Relaxed structures from a DFT study of these cases:
- N on O's site near the interface of amorphous SiO2 on amorphous InGaZnO4 (model 2)
- N on O's site with added H near the interface of amorphous SiO2 on amorphous InGaZnO4 (model 2)

They can include metastable forms and reference structures, such as a clean host or a free molecule. Learned potentials proposed many of the starting structures, and made any amorphous part.

A periodic cell (Ga20In20NO149Si35Zn20, charge +2, net moment 1 μB), relaxed in r2SCAN:
245
Lattice="11 0 0 0 11 0 0 0 26.7144" pbc="T T T"
In 8.41 5.778 0.079
In 0.008 9.027 0.051
O 3.549 9.046 0.145
Zn 9.042 1.159 0.228
O 7.01 1.447 0.175
O 7.271 3.939 0.54
Zn 10.763 3.515 0.587
O 6.722 6.898 0.746
Zn 5.896 0.15 0.933
O 6.799 9.466 0.92
O 9.75 10.543 0.998
Ga 2.569 10.498 1.08
Zn 2.692 7.551 1.219
O 9.76 7.812 1.299
Zn 2.399 2.544 1.694
O 3.976 6.239 1.713
O 4.244 0.043 1.792
O 9.605 2.419 1.837
O 1.475 9.159 1.814
O 1.066 4.076 1.992
O 1.63 0.841 2.126
O 9.099 5.33 2.096
Zn 10.734 6.55 2.328
In 8.506 9.221 2.256
Zn 10.582 0.701 2.425
In 7.916 3.442 2.578
In 5.748 6.664 2.594
O 3.502 3.289 3.038
O 1.497 6.812 2.981
In 2.852 5.227 3.179
O 6.625 2.021 3.387
O 7.486 7.652 3.467
Ga 4.585 10.262 3.456
Ga 1.645 8.571 3.623
O 8.956 10.8 3.562
In 0.048 3.551 3.711
O 6.779 5.078 3.659
O 3.548 8.757 3.742
Ga 8.52 5.991 3.826
O 6.374 10.19 3.802
Zn 4.845 2.401 4.036
Zn 1.944 0.76 4.139
O 0.241 1.624 4.312
Ga 7.385 0.677 4.422
O 9.176 4.045 4.396
O 4.47 6.253 4.439
O 10.073 6.771 4.431
O 3.848 0.63 4.476
O 0.943 9.979 4.616
Zn 10.125 0.099 5.133
O 1.54 4.598 5.098
Zn 6.916 8.689 5.13
Ga 5.776 5.16 5.345
Ga 3.743 7.718 5.45
O 1.801 7.755 5.603
O 8.651 1.316 5.672
O 4.599 3.656 5.66
O 5.036 9.012 6.008
Ga 2.788 3.61 6.127
In 0.277 6.251 6.055
O 6.171 0.97 6.218
O 6.725 6.779 6.162
O 8.291 9.534 6.238
In 9.083 3.212 6.415
O 7.094 4.242 6.405
In 4.295 0.094 6.484
O 2.511 1.8 6.481
Ga 1.125 9.445 6.462
O 10.992 10.928 6.908
O 9.627 5.226 7.027
O 4.024 6.649 7.03
Zn 6.145 2.71 7.206
Zn 7.825 0.341 7.278
Ga 7.859 5.808 7.264
O 2.695 9.927 7.285
Ga 0.926 1.392 7.408
O 10.9 2.909 7.509
Zn 5.602 7.741 7.494
O 10.945 8.424 7.639
Ga 9.105 8.837 7.688
O 2.65 4.127 7.933
O 7.998 2.23 8.134
O 1.097 6.174 8.195
Ga 2.977 5.992 8.325
O 8.587 7.237 8.448
O 4.476 0.628 8.589
Zn 0.563 4.328 8.589
Zn 3.3 2.42 8.769
O 5.347 3.103 8.933
O 8.302 10.054 8.894
O 6.977 5.432 8.961
O 1.64 1.275 9.13
O 5.404 8.661 9.101
In 3.601 9.769 9.159
Ga 0.708 7.822 9.28
O 2.564 7.897 9.605
Ga 8.489 2.634 9.824
O 4.044 5.767 9.843
Ga 5.548 4.672 9.852
Ga 8.496 6.005 9.879
O 9.889 1.504 10.213
Zn 9.656 10.617 10.171
In 5.231 1.428 10.409
O 9.128 4.326 10.377
In 6.944 9.002 10.394
Ga 0.644 1.94 10.487
O 10.846 6.502 10.471
O 0.064 9.235 10.522
O 0.933 3.792 10.691
O 3.623 2.739 10.769
O 3.4 10.658 11.04
O 7.229 2.123 11.124
Ga 3.72 7.148 11.127
O 8.068 7.213 11.197
O 5.947 10.678 11.35
Ga 2.633 3.994 11.566
O 5.951 4.843 11.655
O 8.513 9.881 11.686
N 10.845 6.422 11.833
In 1.546 10.128 11.758
Zn 10.364 4.463 11.913
O 5.372 7.904 11.865
O 0.824 1.091 12.1
O 2.854 5.77 12.209
O 2.786 8.354 12.291
In 9.631 8.281 12.351
In 7.4 0.466 12.62
Zn 6.885 3.461 12.607
In 4.395 9.745 12.741
In 6.749 6.446 12.766
Zn 1.479 7.142 13.086
O 2.495 3.475 13.335
O 8.075 4.746 13.517
O 0.357 8.916 13.468
O 6.09 2.025 13.57
O 10.345 3.542 13.649
O 2.385 10.547 13.796
O 8.945 0.82 13.851
In 0.943 2.099 13.881
O 8.33 7.484 13.859
In 3.388 5.09 14.246
O 5.647 10.622 14.151
O 5.242 6.189 14.331
Si 9.137 4.134 14.614
Si 1.142 9.889 14.57
Si 5.554 1.119 14.813
O 0.115 0.09 14.974
O 2.077 6.588 14.991
Si 9.468 0.043 15.134
O 4.062 1.555 15.25
O 8.916 9.537 15.219
Si 8.188 8.116 15.358
O 8.314 3.055 15.475
O 4.018 8.211 15.547
Si 5.287 7.206 15.633
O 6.59 8.128 15.633
O 1.59 2.566 15.709
O 9.791 5.142 15.719
O 1.497 9.02 15.865
Si 2.516 7.786 16.048
O 6.539 1.249 16.098
O 3.839 4.028 16.142
Si 3.101 2.469 16.165
O 9.12 0.776 16.514
Si 7.959 1.896 16.546
O 8.849 7.338 16.584
O 5.124 6.22 16.9
Si 9.361 5.897 17.11
Si 4.647 4.766 17.424
O 2.588 7.464 17.607
O 3.115 1.995 17.681
O 5.904 3.888 17.843
O 8.182 5.111 17.877
O 7.987 2.465 18.044
O 10.537 6.165 18.172
O 0.721 0.803 18.412
Si 7.378 3.873 18.536
O 3.638 4.87 18.646
Si 1.985 1.788 18.818
Si 2.58 7.921 19.178
O 1.376 3.207 19.28
O 9.846 9.789 19.261
O 2.984 9.465 19.406
Si 10.842 0.057 19.576
Si 10.85 6.56 19.73
O 1.124 7.544 19.734
O 2.88 1.084 19.968
O 3.644 7.062 20.015
O 7.36 3.917 20.135
Si 3.793 5.471 20.161
O 9.931 1.147 20.375
O 9.687 7.44 20.444
O 0.121 5.17 20.528
Si 2.559 10.595 20.509
Si 9.284 9.003 20.616
O 0.962 10.491 20.613
Si 1.25 4.01 20.683
O 5.251 5.256 20.737
O 2.652 4.753 21.034
O 7.696 9.057 20.98
Si 6.486 4.472 21.39
Si 9.395 0.599 21.816
O 0.986 2.882 21.808
O 9.827 9.987 21.845
O 7.773 0.548 21.915
O 3.202 10.458 21.955
Si 7.242 10.02 22.238
O 5.876 3.257 22.257
O 7.342 5.495 22.262
O 5.653 9.876 22.328
O 10.044 1.52 22.968
Si 4.396 10.608 23.011
Si 0.466 2.27 23.2
O 4.859 1.109 23.374
O 9.623 4.986 23.411
O 8.83 7.407 23.381
Si 8.266 5.886 23.526
Si 5.313 2.629 23.615
O 7.845 9.736 23.727
O 1.398 1.22 24.036
O 3.966 3.373 24.194
O 0.478 3.479 24.259
O 0.95 6.009 24.286
Si 8.88 8.673 24.389
O 3.885 9.915 24.371
Si 10.784 4.9 24.503
O 6.466 2.801 24.759
O 3.231 7.342 24.815
O 10.317 9.188 24.841
O 7.554 5.634 24.927
Si 2.067 6.37 25.398
O 5.599 8.327 25.449
Si 4.016 8.657 25.362
Si 1.224 1.26 25.659
Si 3.481 3.527 25.723
O 8.18 8.182 25.806
O 2.761 4.956 25.935
O 10.245 4.92 26.059
O 10.806 1.822 26.216
O 2.403 2.353 26.267
O 1.545 10.795 26.26
Si 6.385 2.903 26.377
Si 6.75 8.244 26.547
O 1.315 7.143 26.609
O 4.778 3.18 26.686

A periodic cell (Ga20In20NO149Si35Zn20, charge +3), relaxed in r2SCAN:
245
Lattice="11 0 0 0 11 0 0 0 26.7144" pbc="T T T"
In 8.379 5.766 0.028
O 3.538 9.025 0.13
Zn 9.029 1.143 0.191
O 7.004 1.439 0.188
Zn 10.789 3.502 0.507
O 7.25 3.931 0.533
O 6.695 6.877 0.735
Zn 5.869 0.125 0.893
O 6.767 9.446 0.885
O 9.723 10.532 0.968
Ga 2.554 10.47 1.058
Zn 2.673 7.541 1.165
O 9.72 7.814 1.23
Zn 2.446 2.494 1.651
O 3.922 6.23 1.705
O 4.226 0.024 1.777
O 1.461 9.114 1.784
O 9.65 2.431 1.854
O 1.108 4.048 1.909
O 9.092 5.325 2.032
O 1.619 0.814 2.111
Zn 10.731 6.553 2.197
In 8.473 9.209 2.223
Zn 10.58 0.637 2.396
In 7.913 3.443 2.541
In 5.692 6.673 2.577
O 3.512 3.251 3.025
In 2.819 5.181 3.132
O 1.413 6.76 3.059
O 6.65 2.035 3.395
O 7.409 7.665 3.424
Ga 4.582 10.243 3.443
In 0.007 3.433 3.539
O 8.966 10.774 3.534
O 6.777 5.079 3.624
Ga 1.647 8.557 3.585
Ga 8.475 6.03 3.71
O 3.546 8.727 3.722
O 6.376 10.19 3.78
Zn 4.862 2.388 4.03
Zn 1.957 0.754 4.126
O 0.247 1.588 4.323
O 9.943 6.935 4.298
Ga 7.398 0.661 4.394
O 9.236 4.091 4.351
O 3.858 0.615 4.469
O 4.47 6.229 4.456
O 0.968 9.957 4.598
O 1.562 4.556 4.992
Zn 10.132 0.04 5.119
Zn 6.92 8.679 5.127
Ga 5.832 5.165 5.33
Ga 3.737 7.692 5.452
O 8.669 1.281 5.646
In 0.279 6.205 5.633
O 1.785 7.72 5.598
O 4.657 3.666 5.666
O 5.049 8.983 5.972
Ga 2.823 3.643 6.087
O 6.201 0.962 6.203
O 6.732 6.76 6.205
O 8.35 9.485 6.204
In 9.119 3.187 6.322
O 7.206 4.258 6.376
Ga 1.162 9.452 6.444
In 4.332 0.082 6.472
O 2.542 1.845 6.471
O 9.805 5.263 6.929
O 0.031 10.936 6.888
O 3.905 6.713 7.103
Zn 6.184 2.729 7.161
Zn 7.853 0.325 7.256
Ga 7.959 5.817 7.253
O 2.736 9.922 7.269
Ga 0.953 1.416 7.377
O 10.861 2.887 7.497
Zn 5.555 7.718 7.503
O 0.018 8.427 7.62
Ga 9.159 8.799 7.665
O 2.537 4.208 7.853
O 8.008 2.244 8.114
Zn 0.28 4.513 8.354
Ga 2.907 5.971 8.413
O 8.73 7.175 8.452
O 4.502 0.706 8.564
Zn 3.281 2.51 8.735
O 5.327 3.212 8.835
O 8.339 10.042 8.836
O 7.009 5.448 8.937
O 1.077 6.164 8.9
O 5.436 8.773 9.03
O 1.7 1.254 9.085
In 3.633 9.883 9.181
Ga 0.799 7.97 9.254
O 2.594 8.108 9.749
Ga 8.557 2.697 9.775
Ga 5.541 4.74 9.829
O 4.072 5.871 9.856
Ga 8.427 6.057 9.947
Zn 9.664 10.674 10.094
O 9.94 1.549 10.169
In 5.325 1.553 10.319
O 9.263 4.415 10.301
In 6.907 9.108 10.37
Ga 0.727 1.877 10.472
O 0.003 9.182 10.508
O 3.713 2.822 10.718
O 1.008 3.676 10.792
O 7.288 2.234 11.098
O 3.355 10.661 11.097
Ga 3.683 7.192 11.197
O 8.02 7.342 11.193
O 5.923 10.795 11.305
Ga 2.674 3.97 11.615
O 6.049 4.917 11.61
O 10.491 6.722 11.627
O 8.472 10.04 11.606
In 1.533 10.028 11.777
Zn 10.447 4.173 11.887
O 5.346 7.994 11.863
O 0.792 0.992 12.083
O 2.938 5.734 12.255
N 0.175 6.032 12.399
In 9.519 8.532 12.437
O 2.764 8.321 12.457
In 7.364 0.57 12.612
Zn 6.93 3.537 12.622
In 6.728 6.526 12.766
In 4.376 9.809 12.763
O 2.592 3.408 13.367
Zn 1.546 7.126 13.4
O 8.177 4.772 13.497
O 0.326 8.931 13.472
O 6.089 2.114 13.583
O 10.362 3.403 13.674
O 2.353 10.585 13.84
O 8.929 0.761 13.855
In 1.039 2 13.872
O 8.309 7.536 13.856
O 5.682 10.686 14.112
In 3.46 5.037 14.288
O 5.275 6.226 14.343
Si 9.186 4.095 14.614
Si 1.127 9.886 14.604
Si 5.561 1.169 14.812
O 0.105 0.079 15.024
Si 9.459 0.041 15.164
O 2.193 6.516 15.163
O 4.058 1.542 15.254
O 8.952 9.518 15.255
Si 8.204 8.109 15.392
O 8.297 3.061 15.47
O 4.055 8.254 15.597
O 1.601 2.553 15.709
O 9.864 5.087 15.722
Si 5.307 7.224 15.666
O 6.617 8.135 15.694
O 1.493 8.955 15.85
O 6.528 1.275 16.104
Si 2.579 7.795 16.14
Si 3.105 2.451 16.187
O 3.872 3.995 16.172
O 9.098 0.781 16.531
Si 7.95 1.913 16.556
O 8.902 7.287 16.555
O 5.114 6.214 16.904
Si 9.418 5.855 17.104
Si 4.647 4.766 17.457
O 3.108 1.968 17.698
O 2.642 7.536 17.7
O 5.911 3.915 17.898
O 8.222 5.094 17.867
O 7.984 2.468 18.055
O 10.582 6.152 18.17
O 0.704 0.785 18.411
Si 7.4 3.881 18.553
O 3.603 4.893 18.645
Si 1.958 1.78 18.821
O 9.83 9.771 19.246
O 1.34 3.204 19.257
Si 2.588 7.936 19.28
O 3 9.471 19.523
Si 10.813 0.046 19.572
Si 10.848 6.556 19.738
O 1.112 7.553 19.778
O 2.84 1.103 19.996
O 3.623 7.039 20.111
O 7.406 3.925 20.151
Si 3.768 5.442 20.181
O 9.883 1.13 20.358
O 9.656 7.421 20.42
O 0.11 5.165 20.538
Si 9.248 8.983 20.593
O 0.923 10.501 20.631
Si 2.519 10.627 20.566
Si 1.221 3.987 20.673
O 5.236 5.188 20.71
O 7.654 9.037 20.939
O 2.634 4.699 21.042
Si 6.489 4.458 21.381
Si 9.345 0.578 21.796
O 0.937 2.849 21.783
O 9.775 9.965 21.831
O 7.723 0.527 21.889
O 3.129 10.534 22.029
O 7.3 5.526 22.242
Si 7.184 9.999 22.192
O 5.912 3.234 22.258
O 5.591 9.867 22.27
O 9.996 1.492 22.956
Si 4.38 10.614 23.019
Si 0.42 2.238 23.174
O 4.895 1.09 23.408
O 9.585 4.964 23.374
O 8.835 7.396 23.362
Si 8.242 5.886 23.496
Si 5.333 2.617 23.61
O 7.766 9.7 23.689
O 1.36 1.192 24.01
O 3.977 3.362 24.172
O 0.44 3.451 24.234
O 0.92 5.986 24.257
Si 8.834 8.674 24.352
O 3.889 9.908 24.381
Si 10.751 4.878 24.459
O 6.475 2.799 24.765
O 3.181 7.332 24.802
O 10.258 9.231 24.805
O 7.521 5.628 24.892
Si 3.995 8.632 25.341
Si 2.031 6.339 25.373
O 5.567 8.266 25.427
Si 1.205 1.229 25.628
Si 3.468 3.503 25.691
O 8.148 8.165 25.773
O 2.736 4.928 25.905
O 10.216 4.905 26.019
O 10.79 1.795 26.2
O 2.393 2.318 26.232
O 1.517 10.765 26.244
Si 6.368 2.889 26.375
Si 6.722 8.214 26.52
O 1.273 7.099 26.598
O 4.755 3.156 26.676
In 10.972 9.025 26.707

A periodic cell (Ga20In20NO149Si35Zn20, charge +3, net moment 2 μB), relaxed in HSE06:
245
Lattice="11 0 0 0 11 0 0 0 26.7144" pbc="T T T"
O 3.546 9.05 0.084
Zn 9.015 1.153 0.174
O 6.971 1.403 0.171
Zn 10.786 3.509 0.494
O 7.227 3.882 0.525
O 6.682 6.841 0.723
Zn 5.851 0.064 0.859
O 6.784 9.409 0.872
O 9.721 10.558 0.965
Zn 2.697 7.575 1.11
Ga 2.559 10.476 1.051
O 9.76 7.889 1.266
Zn 2.453 2.507 1.65
O 3.896 6.271 1.731
O 9.63 2.447 1.827
O 1.502 9.097 1.783
O 4.23 10.987 1.785
O 1.096 4.052 1.91
O 9.054 5.35 1.988
O 1.639 0.818 2.095
Zn 10.717 6.568 2.181
In 8.478 9.229 2.221
Zn 10.57 0.659 2.387
In 7.913 3.451 2.545
In 5.676 6.682 2.574
O 3.533 3.292 2.992
In 2.811 5.198 3.132
O 1.357 6.746 3.166
O 6.654 2.063 3.411
O 7.368 7.695 3.394
In 0.005 3.423 3.524
Ga 4.573 10.255 3.47
O 8.946 10.773 3.538
O 6.769 5.099 3.612
Ga 1.661 8.565 3.588
Ga 8.434 6.071 3.652
O 3.542 8.739 3.751
O 6.361 10.214 3.803
Zn 4.852 2.409 4.028
Zn 1.942 0.725 4.115
O 0.229 1.57 4.257
O 9.239 4.079 4.308
O 9.884 6.96 4.261
Ga 7.392 0.677 4.391
O 3.846 0.631 4.482
O 4.464 6.247 4.455
O 0.967 9.943 4.608
O 1.566 4.541 4.967
Zn 10.123 0.053 5.122
Zn 6.917 8.703 5.136
Ga 5.83 5.187 5.325
In 0.301 6.224 5.48
Ga 3.737 7.707 5.472
O 8.654 1.292 5.643
O 1.781 7.731 5.65
O 4.658 3.695 5.654
O 5.041 9.002 5.991
Ga 2.834 3.664 6.087
O 6.183 0.978 6.23
O 6.739 6.771 6.179
O 8.34 9.492 6.247
In 9.103 3.202 6.286
O 7.215 4.272 6.369
In 4.317 0.115 6.493
O 2.541 1.877 6.48
Ga 1.163 9.472 6.475
O 9.822 5.31 6.826
O 0.061 10.986 6.865
O 3.924 6.725 7.109
Zn 6.197 2.744 7.187
Ga 7.978 5.839 7.213
Zn 7.846 0.329 7.262
O 2.74 9.952 7.29
Ga 0.948 1.47 7.385
O 10.845 2.933 7.435
Zn 5.568 7.724 7.508
O 0.019 8.52 7.702
Ga 9.161 8.806 7.703
O 2.537 4.253 7.833
O 8.017 2.256 8.114
Zn 0.28 4.608 8.183
Ga 2.905 6.014 8.416
O 8.745 7.149 8.438
O 4.478 0.708 8.594
Zn 3.266 2.57 8.763
O 5.321 3.202 8.861
O 6.947 5.493 8.889
O 1.08 6.196 8.863
O 8.351 10.04 8.878
O 5.465 8.773 9.049
O 1.655 1.396 9.106
In 3.663 9.861 9.183
Ga 0.805 7.981 9.302
O 2.618 8.097 9.736
Ga 8.516 2.688 9.79
Ga 5.525 4.742 9.829
O 4.06 5.868 9.864
Ga 8.35 6.052 9.925
Zn 9.666 10.684 10.148
O 9.915 1.574 10.22
O 9.163 4.421 10.337
In 5.261 1.544 10.358
In 6.925 9.117 10.39
Ga 0.69 1.957 10.52
O 0.035 9.224 10.551
O 3.706 2.892 10.748
O 0.947 3.728 10.972
O 7.247 2.211 11.104
O 3.367 10.675 11.084
Ga 3.716 7.19 11.197
O 8.037 7.33 11.191
O 5.93 10.793 11.313
O 10.722 6.776 11.521
O 6.101 4.934 11.59
Ga 2.652 4.006 11.684
O 8.48 10 11.65
In 1.55 10.072 11.797
Zn 10.288 4.189 11.942
O 5.369 7.991 11.868
O 0.815 1.025 12.102
O 3.019 5.755 12.317
O 2.8 8.354 12.415
In 9.539 8.458 12.421
N 0.118 6.09 12.482
In 7.364 0.554 12.619
Zn 6.909 3.528 12.629
In 4.395 9.81 12.737
In 6.731 6.532 12.769
O 2.622 3.424 13.426
Zn 1.665 7.137 13.386
O 8.19 4.735 13.509
O 0.338 8.876 13.479
O 6.094 2.092 13.598
O 10.354 3.382 13.707
O 2.339 10.556 13.834
O 8.897 0.731 13.884
In 1.045 2.03 13.885
O 8.3 7.533 13.858
O 5.669 10.671 14.106
In 3.501 5.035 14.332
O 5.309 6.218 14.367
Si 9.181 4.066 14.646
Si 1.118 9.857 14.6
Si 5.566 1.143 14.82
O 0.095 0.047 15.011
Si 9.456 0.011 15.177
O 2.218 6.512 15.166
O 4.073 1.525 15.273
O 8.966 9.489 15.289
Si 8.212 8.087 15.402
O 8.282 3.039 15.494
O 4.074 8.236 15.62
O 1.612 2.504 15.73
Si 5.326 7.211 15.691
O 6.631 8.123 15.724
O 9.866 5.043 15.754
O 1.514 8.947 15.852
O 6.537 1.228 16.108
Si 2.593 7.787 16.148
Si 3.115 2.427 16.201
O 3.876 3.975 16.194
O 9.108 0.76 16.541
Si 7.949 1.877 16.567
O 8.9 7.243 16.551
O 5.122 6.189 16.914
Si 9.418 5.824 17.12
Si 4.654 4.746 17.472
O 3.121 1.955 17.713
O 2.646 7.516 17.703
O 5.916 3.894 17.903
O 8.23 5.061 17.89
O 7.973 2.432 18.064
O 10.58 6.137 18.18
O 0.715 0.779 18.417
Si 7.402 3.849 18.558
O 3.615 4.883 18.659
Si 1.967 1.768 18.829
O 9.839 9.765 19.236
O 1.355 3.191 19.268
Si 2.594 7.92 19.279
O 3.004 9.455 19.508
Si 10.822 0.035 19.567
Si 10.857 6.544 19.739
O 1.123 7.534 19.776
O 2.845 1.084 20
O 3.629 7.032 20.117
O 7.398 3.892 20.152
Si 3.773 5.437 20.19
O 9.893 1.117 20.351
O 9.672 7.419 20.418
O 0.12 5.155 20.538
Si 9.261 8.977 20.578
O 0.929 10.481 20.62
Si 2.523 10.605 20.553
Si 1.231 3.981 20.676
O 5.238 5.182 20.717
O 7.669 9.029 20.919
O 2.639 4.697 21.049
Si 6.492 4.448 21.374
Si 9.355 0.566 21.785
O 0.943 2.849 21.787
O 9.781 9.956 21.818
O 7.737 0.511 21.885
O 3.137 10.497 22.011
O 7.316 5.525 22.205
O 5.61 9.863 22.235
Si 7.203 9.983 22.174
O 5.92 3.235 22.262
O 10.001 1.484 22.942
Si 4.396 10.6 22.982
Si 0.417 2.236 23.17
O 4.888 1.082 23.366
O 9.581 4.953 23.364
O 8.843 7.375 23.358
Si 8.24 5.872 23.469
Si 5.326 2.602 23.595
O 7.766 9.669 23.674
O 1.352 1.192 24.008
O 3.972 3.342 24.155
O 0.427 3.447 24.23
O 0.914 5.976 24.251
Si 8.83 8.648 24.348
O 3.927 9.892 24.346
Si 10.742 4.873 24.45
O 6.457 2.763 24.759
O 7.491 5.6 24.846
O 3.179 7.33 24.781
O 10.242 9.217 24.811
Si 4.008 8.623 25.309
Si 2.031 6.337 25.355
O 5.57 8.237 25.427
Si 1.197 1.236 25.623
Si 3.461 3.496 25.669
O 8.149 8.118 25.762
O 2.748 4.929 25.878
O 10.192 4.905 26.001
O 10.787 1.801 26.189
O 2.382 2.326 26.217
O 1.507 10.774 26.245
Si 6.341 2.846 26.366
Si 6.729 8.177 26.514
O 1.283 7.096 26.583
O 4.738 3.14 26.657
In 8.313 5.682 26.696
In 10.961 9.053 26.704

A periodic cell (Ga20In20NO149Si35Zn20, charge +3, net moment 2 μB), relaxed in HSE06:
245
Lattice="11 0 0 0 11 0 0 0 26.7144" pbc="T T T"
O 3.553 9.049 0.078
Zn 9.033 1.146 0.176
O 6.988 1.406 0.156
Zn 10.791 3.512 0.494
O 7.238 3.885 0.513
O 6.683 6.843 0.717
Zn 5.869 0.071 0.851
O 6.796 9.411 0.872
O 9.74 10.549 0.967
Zn 2.712 7.572 1.108
Ga 2.572 10.477 1.053
O 9.771 7.872 1.256
Zn 2.454 2.503 1.657
O 3.904 6.261 1.726
O 9.635 2.442 1.82
O 1.516 9.093 1.782
O 4.251 10.979 1.777
O 1.099 4.052 1.916
O 9.059 5.343 1.993
O 1.663 0.81 2.109
Zn 10.718 6.573 2.214
In 8.491 9.21 2.214
Zn 10.599 0.651 2.38
In 7.913 3.44 2.53
In 5.687 6.666 2.571
O 3.533 3.283 3.005
In 2.814 5.194 3.129
O 1.372 6.751 3.178
O 6.662 2.035 3.385
O 7.385 7.675 3.393
In 10.996 3.426 3.524
Ga 4.589 10.243 3.459
O 8.957 10.745 3.537
O 6.767 5.08 3.614
Ga 1.681 8.571 3.588
Ga 8.44 6.044 3.667
O 3.563 8.726 3.747
O 6.373 10.19 3.811
Zn 4.867 2.389 4.018
Zn 1.956 0.746 4.16
O 0.217 1.56 4.229
O 9.219 4.062 4.302
O 9.901 6.931 4.264
Ga 7.408 0.656 4.368
O 4.469 6.23 4.445
O 3.873 0.614 4.476
O 0.988 9.939 4.617
O 1.563 4.532 4.97
Zn 10.133 0.052 5.111
Zn 6.931 8.686 5.137
Ga 5.822 5.173 5.329
In 0.325 6.23 5.505
Ga 3.755 7.691 5.469
O 8.647 1.278 5.629
O 4.663 3.663 5.647
O 1.804 7.73 5.673
O 5.046 8.987 6.002
Ga 2.834 3.606 6.05
O 6.176 0.967 6.245
O 6.758 6.77 6.157
In 9.079 3.186 6.279
O 8.32 9.486 6.287
O 2.475 1.821 6.376
O 7.198 4.265 6.391
In 4.326 0.083 6.488
Ga 1.166 9.467 6.487
O 9.806 5.289 6.801
O 0.047 10.974 6.855
O 3.998 6.669 7.08
Zn 6.181 2.725 7.203
Ga 7.98 5.838 7.199
Zn 7.837 0.308 7.256
O 2.742 9.945 7.304
Ga 0.933 1.457 7.374
O 10.825 2.916 7.427
Zn 5.597 7.718 7.518
O 0.015 8.554 7.742
Ga 9.158 8.803 7.737
O 2.594 4.164 7.814
O 8.013 2.221 8.104
Zn 0.283 4.593 8.121
Ga 2.957 5.934 8.344
O 8.776 7.119 8.432
O 4.451 0.724 8.601
O 1.138 6.216 8.593
Zn 3.273 2.535 8.789
O 5.357 3.187 8.905
O 6.898 5.556 8.884
O 8.344 10.007 8.931
O 1.633 1.398 9.096
O 5.465 8.775 9.057
In 3.659 9.858 9.194
Ga 0.812 7.929 9.298
Ga 8.5 2.636 9.786
Ga 5.518 4.748 9.837
O 2.598 8.104 9.775
O 4.021 5.839 9.868
Ga 8.339 6.032 9.907
O 9.899 1.526 10.223
Zn 9.656 10.628 10.218
O 9.116 4.385 10.317
In 5.251 1.532 10.385
In 6.92 9.087 10.425
Ga 0.666 1.953 10.514
O 0.009 9.134 10.627
O 3.678 2.878 10.758
O 0.909 3.723 10.996
O 0.102 6.424 10.982
O 7.245 2.182 11.115
O 3.36 10.685 11.089
Ga 3.688 7.192 11.191
O 8.097 7.279 11.214
O 5.926 10.776 11.332
O 6.07 4.928 11.602
Ga 2.628 4.01 11.676
O 8.469 9.942 11.719
In 1.545 10.069 11.809
Zn 10.229 4.218 11.921
O 5.375 7.97 11.854
O 0.805 1.025 12.099
N 10.909 6.467 12.193
O 2.911 5.783 12.303
O 2.818 8.372 12.438
In 9.567 8.386 12.458
In 7.365 0.532 12.639
Zn 6.897 3.516 12.617
In 4.394 9.815 12.747
In 6.731 6.516 12.78
Zn 1.59 7.178 13.343
O 2.625 3.441 13.422
O 8.172 4.746 13.487
O 0.349 8.911 13.517
O 6.081 2.089 13.587
O 10.38 3.484 13.7
O 2.342 10.59 13.844
O 8.911 0.8 13.876
In 1.034 2.06 13.864
O 8.271 7.521 13.892
O 5.662 10.678 14.126
In 3.451 5.079 14.325
O 5.276 6.235 14.364
Si 9.174 4.116 14.638
Si 1.126 9.901 14.624
Si 5.555 1.161 14.822
O 0.087 0.082 15.018
O 2.153 6.556 15.132
Si 9.448 0.048 15.163
O 8.92 9.532 15.24
O 4.063 1.549 15.271
Si 8.181 8.126 15.414
O 8.303 3.067 15.483
O 4.043 8.242 15.617
O 1.593 2.528 15.713
O 9.822 5.123 15.737
Si 5.3 7.226 15.691
O 6.6 8.145 15.736
O 1.51 9.002 15.888
O 6.532 1.272 16.103
Si 2.558 7.807 16.141
Si 3.095 2.453 16.189
O 3.844 4.005 16.185
O 9.093 0.778 16.537
Si 7.95 1.911 16.558
O 8.89 7.323 16.584
O 5.103 6.205 16.916
Si 9.386 5.882 17.122
Si 4.636 4.759 17.466
O 3.1 1.976 17.7
O 2.616 7.499 17.69
O 5.9 3.902 17.881
O 8.189 5.114 17.872
O 7.982 2.477 18.05
O 10.556 6.15 18.183
O 0.702 0.793 18.415
Si 7.385 3.884 18.542
O 3.611 4.885 18.666
Si 1.958 1.779 18.824
O 9.834 9.774 19.239
O 1.349 3.201 19.272
Si 2.578 7.922 19.263
O 2.986 9.46 19.48
Si 10.816 0.046 19.568
Si 10.844 6.551 19.743
O 1.111 7.538 19.776
O 2.845 1.087 19.983
O 7.381 3.924 20.135
O 3.62 7.044 20.102
Si 3.765 5.45 20.193
O 9.888 1.126 20.357
O 9.664 7.428 20.425
O 0.107 5.161 20.538
Si 2.522 10.609 20.536
Si 9.258 8.987 20.583
O 0.927 10.493 20.617
Si 1.224 3.991 20.679
O 5.226 5.206 20.734
O 7.668 9.041 20.925
O 2.627 4.715 21.051
Si 6.485 4.462 21.373
Si 9.356 0.574 21.793
O 0.943 2.857 21.79
O 9.783 9.964 21.822
O 7.739 0.52 21.898
O 3.145 10.493 21.989
O 5.916 3.238 22.249
O 7.319 5.524 22.212
O 5.614 9.864 22.244
Si 7.206 9.99 22.184
O 10.007 1.488 22.95
Si 4.393 10.602 22.975
Si 0.424 2.24 23.174
O 4.88 1.087 23.354
O 9.591 4.957 23.364
O 8.846 7.378 23.358
Si 8.248 5.873 23.473
Si 5.326 2.605 23.585
O 7.775 9.673 23.681
O 1.363 1.196 24.009
O 3.976 3.348 24.152
O 0.435 3.45 24.235
O 0.926 5.978 24.247
Si 8.838 8.649 24.35
O 3.918 9.896 24.338
Si 10.752 4.878 24.451
O 6.462 2.764 24.745
O 3.195 7.329 24.773
O 10.252 9.214 24.812
O 7.505 5.601 24.852
Si 2.046 6.339 25.349
Si 4.014 8.628 25.303
O 5.58 8.254 25.419
Si 1.21 1.238 25.624
Si 3.471 3.499 25.668
O 8.157 8.119 25.764
O 2.758 4.932 25.878
O 10.205 4.912 26.003
O 10.8 1.801 26.192
O 2.394 2.329 26.22
O 1.521 10.777 26.247
Si 6.355 2.849 26.352
Si 6.734 8.181 26.51
O 1.3 7.105 26.574
O 4.752 3.142 26.651
In 8.331 5.695 26.703
In 10.979 9.043 26.702
